Relaxed structures: Im-3m Li(110) on Pm-3m FeCo(110)

12 cells of Li(110) on 9 of FeCo(110), with [1-12] along [2-21]; the film is strained by −0.3% and −0.3% in the plane and +0.2% along its normal. The learned potential PET-MAD placed the film on the substrate, for up to three pairs of terminations. DFT then relaxed up to 6 Å on each side of the interface, with the rest of the substrate held and the rest of the film rigid, and the same atoms of each slab alone.

The interface (Co54Fe54Li60), relaxed in r2SCAN+rVV10:
168
Lattice="2.8279 7.9986 0 -11.3118 3.9993 0 0 0 35.84" pbc="T T F"
Fe -5.656 2 6.947
Fe -2.828 2 6.947
Fe 0 2 6.947
Co -9.898 3.999 6.947
Co -7.07 3.999 6.947
Co -4.242 3.999 6.947
Co -1.414 3.999 6.947
Co 1.414 3.999 6.947
Fe -8.484 5.999 6.947
Fe -5.656 5.999 6.947
Fe -2.828 5.999 6.947
Fe 0 5.999 6.947
Co -7.07 7.999 6.947
Co -4.242 7.999 6.947
Co -1.414 7.999 6.947
Co 1.414 7.999 6.947
Fe -8.484 9.998 6.947
Fe -5.656 9.998 6.947
Fe 0 0 8.947
Co -4.242 2 8.947
Co -1.414 2 8.947
Fe -8.484 3.999 8.947
Fe -5.656 3.999 8.947
Fe -2.828 3.999 8.947
Fe 0 3.999 8.947
Co -9.898 5.999 8.947
Co -7.07 5.999 8.947
Co -4.242 5.999 8.947
Co -1.414 5.999 8.947
Co 1.414 5.999 8.947
Fe -8.484 7.999 8.947
Fe -5.656 7.999 8.947
Fe -2.828 7.999 8.947
Fe 0 7.999 8.947
Co -7.07 9.998 8.947
Co -4.242 9.998 8.947
Fe -5.656 2 10.947
Fe -2.828 2 10.947
Fe 0 2 10.947
Co -9.898 3.999 10.947
Co -7.07 3.999 10.947
Co -4.242 3.999 10.947
Co -1.414 3.999 10.947
Co 1.414 3.999 10.947
Fe -8.484 5.999 10.947
Fe -5.656 5.999 10.947
Fe -2.828 5.999 10.947
Fe 0 5.999 10.947
Co -7.07 7.999 10.947
Co -4.242 7.999 10.947
Co -1.414 7.999 10.947
Co 1.414 7.999 10.947
Fe -8.484 9.998 10.947
Fe -5.656 9.998 10.947
Co -4.235 2.002 12.945
Fe -8.488 3.998 12.935
Fe -5.65 4.001 12.939
Co -9.905 5.998 12.938
Co -7.071 6 12.928
Co -4.234 6.001 12.937
Co 1.405 5.999 12.944
Fe -8.491 7.999 12.939
Fe -5.651 8.001 12.934
Fe -2.821 8.001 12.949
Fe 2.821 7.997 12.949
Co -7.075 9.998 12.934
Co -4.235 10 12.934
Co -1.416 1.999 12.951
Fe -2.822 4 12.951
Fe -0.005 3.999 12.952
Co -1.411 6.001 12.95
Fe -0.001 8 12.959
Co -9.9 3.992 14.928
Co -7.071 4 14.91
Co -4.237 4.005 14.934
Co 1.409 3.993 14.937
Fe -8.488 5.99 14.932
Fe -5.656 6.006 14.928
Co -7.07 7.995 14.906
Co -4.238 8.004 14.928
Fe -8.5 9.995 14.948
Fe -5.652 9.996 14.93
Fe -5.643 2.003 14.955
Fe -2.832 2.001 14.985
Fe -0.001 1.992 14.969
Co -1.412 3.998 14.958
Fe -2.823 6.003 14.965
Fe 0.002 5.997 14.986
Co -1.413 8.002 14.961
Co 1.411 7.995 14.961
Co -7.075 5.996 16.825
Co -7.079 9.977 16.802
Co -4.232 10.019 16.828
Co -4.263 2.016 16.916
Co -1.406 1.986 16.896
Fe -8.481 3.967 16.94
Fe -5.669 4.041 16.905
Co -9.857 5.982 16.87
Co -4.283 6.022 16.854
Co -1.429 6.016 16.899
Co 1.434 5.979 16.915
Fe -8.458 7.966 16.908
Fe -5.665 8.024 16.935
Fe -11.277 3.99 16.988
Fe -2.832 4.024 16.985
Fe 0.004 3.977 16.989
Fe -2.867 8.009 16.988
Fe 0 7.999 17
Li 0.204 2.009 19.079
Li -2.537 2.557 19.145
Li -8.351 5.443 19.104
Li -3.127 5.905 19.084
Li -5.845 6.444 19.072
Li -0.432 5.353 19.168
Li 1.454 7.508 19.247
Li -4.443 9.084 19.167
Li -6.95 10.746 19.152
Li -5.353 3.357 19.281
Li -9.037 8.436 19.29
Li -1.5 8.354 19.256
Li -7.701 3.144 21.631
Li -6.656 8.671 21.587
Li -0.097 3.506 21.699
Li -10.518 4.212 21.706
Li -2.995 4.359 21.696
Li -3.828 7.631 21.72
Li -2.041 1.121 21.767
Li -4.896 2.001 21.847
Li -5.791 5.376 21.813
Li 1.851 5.839 21.846
Li -8.621 6.481 21.832
Li -1.005 6.723 21.783
Li 0.347 1.754 24.184
Li -2.481 2.754 24.184
Li -5.309 3.754 24.184
Li -8.137 4.754 24.184
Li -0.596 5.087 24.184
Li -3.424 6.087 24.184
Li -6.252 7.087 24.184
Li 1.289 7.42 24.184
Li -9.08 8.086 24.184
Li -1.539 8.42 24.184
Li -4.367 9.419 24.184
Li -7.194 10.419 24.184
Li -2.01 1.09 26.604
Li -4.837 2.09 26.604
Li -7.665 3.09 26.604
Li -0.124 3.423 26.604
Li -10.493 4.089 26.604
Li -2.952 4.423 26.604
Li -5.78 5.422 26.604
Li 1.761 5.756 26.604
Li -8.608 6.422 26.604
Li -1.067 6.756 26.604
Li -3.895 7.755 26.604
Li -6.723 8.755 26.604
Li 0.344 1.756 28.969
Li -2.484 2.756 28.969
Li -5.312 3.756 28.969
Li -8.14 4.756 28.969
Li -0.599 5.089 28.969
Li -3.427 6.089 28.969
Li -6.255 7.089 28.969
Li 1.286 7.422 28.969
Li -9.083 8.089 28.969
Li -1.542 8.422 28.969
Li -4.37 9.422 28.969
Li -7.198 10.422 28.969

The strained slab of Im-3m Li(110) alone (Li60), relaxed in r2SCAN+rVV10:
60
Lattice="2.8279 7.9986 0 -11.3118 3.9993 0 0 0 23.04" pbc="T T F"
Li 0.34 1.761 6.738
Li -2.488 2.761 6.738
Li -5.316 3.761 6.738
Li -8.144 4.76 6.738
Li -0.603 5.094 6.738
Li -3.431 6.093 6.738
Li -6.259 7.093 6.738
Li 1.282 7.427 6.738
Li -9.087 8.093 6.738
Li -1.545 8.427 6.738
Li -4.373 9.426 6.738
Li -7.201 10.426 6.738
Li -2.012 1.095 9.102
Li -4.84 2.094 9.102
Li -7.668 3.094 9.102
Li -0.127 3.428 9.102
Li -10.496 4.094 9.102
Li -2.955 4.427 9.102
Li -5.783 5.427 9.102
Li 1.758 5.76 9.102
Li -8.611 6.427 9.102
Li -1.069 6.76 9.102
Li -3.897 7.76 9.102
Li -6.725 8.76 9.102
Li 0.344 1.758 11.517
Li -2.484 2.758 11.517
Li -5.312 3.758 11.517
Li -8.14 4.758 11.517
Li -0.599 5.091 11.517
Li -3.427 6.091 11.517
Li -6.254 7.09 11.517
Li 1.287 7.424 11.517
Li -9.082 8.09 11.517
Li -1.541 8.424 11.517
Li -4.369 9.423 11.517
Li -7.197 10.423 11.517
Li -2.012 1.094 13.937
Li -4.84 2.094 13.937
Li -7.668 3.093 13.937
Li -0.127 3.427 13.937
Li -10.496 4.093 13.937
Li -2.955 4.426 13.937
Li -5.783 5.426 13.937
Li 1.758 5.76 13.937
Li -8.611 6.426 13.937
Li -1.07 6.76 13.937
Li -3.897 7.759 13.937
Li -6.726 8.759 13.937
Li 0.341 1.76 16.302
Li -2.487 2.76 16.302
Li -5.315 3.76 16.302
Li -8.143 4.76 16.302
Li -0.602 5.093 16.302
Li -3.43 6.093 16.302
Li -6.258 7.093 16.302
Li 1.283 7.426 16.302
Li -9.086 8.093 16.302
Li -1.544 8.426 16.302
Li -4.372 9.426 16.302
Li -7.2 10.425 16.302
